Relaxed point defects in La2NiSb (Pnma)

Each is one defect in a periodic cell, named by the atoms that it adds and removes. Nearby atoms may have rearranged, and its site needn't be the most stable one. Unless it was free, the lattice is the bulk crystal's, which may come from another functional.

One Ni vacancy (La24Ni11Sb12, net moment 0.1 μB), relaxed in r2SCAN+rVV10:
47
Lattice="8.2363 4.5654 0 0 0 11.7336 0 -13.6962 23.4672" pbc="T T T"
La 4.422 1.143 3.627
Sb 6.849 3.408 4.015
La 1.82 -1.114 5.302
La 6.44 1.142 6.432
Sb 1.388 -3.415 7.691
La 3.801 -1.161 8.198
La 7.904 3.428 9.385
Sb 5.515 1.138 9.847
La 2.31 -3.411 11.152
La 2.315 1.141 11.154
Ni 7.709 1.143 11.478
Ni 0.524 -5.705 11.948
Ni 0.526 -1.142 11.963
La 5.91 -1.123 12.312
Sb 2.704 -5.708 13.576
Sb 2.71 -1.121 13.599
La 0.308 -7.992 14.074
La 0.312 -3.422 14.068
La 4.426 -3.416 15.256
Sb 6.836 -1.129 15.736
La 1.8 -5.71 17.012
Ni 4.646 -5.708 17.37
Ni 4.696 -1.182 17.379
Ni 3.578 -7.988 17.83
Ni 3.57 -3.43 17.827
La 6.44 -3.434 18.182
Sb 1.405 -8.001 19.441
La 3.795 -5.706 19.947
La 7.908 -5.709 21.132
La 7.915 -1.145 21.109
Sb 5.512 -7.992 21.629
Sb 5.516 -3.42 21.622
La 2.312 -8.003 22.892
Ni 7.704 -7.991 23.242
Ni 7.704 -3.425 23.237
Ni 0.527 -10.275 23.708
La 5.907 -10.293 24.047
La 5.914 -5.706 24.053
Sb 2.711 -10.294 25.337
La 0.305 -12.556 25.817
La 4.426 -8 26.996
Sb 6.829 -5.704 27.489
La 1.82 -10.298 28.772
Ni 4.704 -10.236 29.116
La 6.448 -7.98 29.923
Sb 1.394 -12.553 31.216
La 3.806 -10.255 31.666
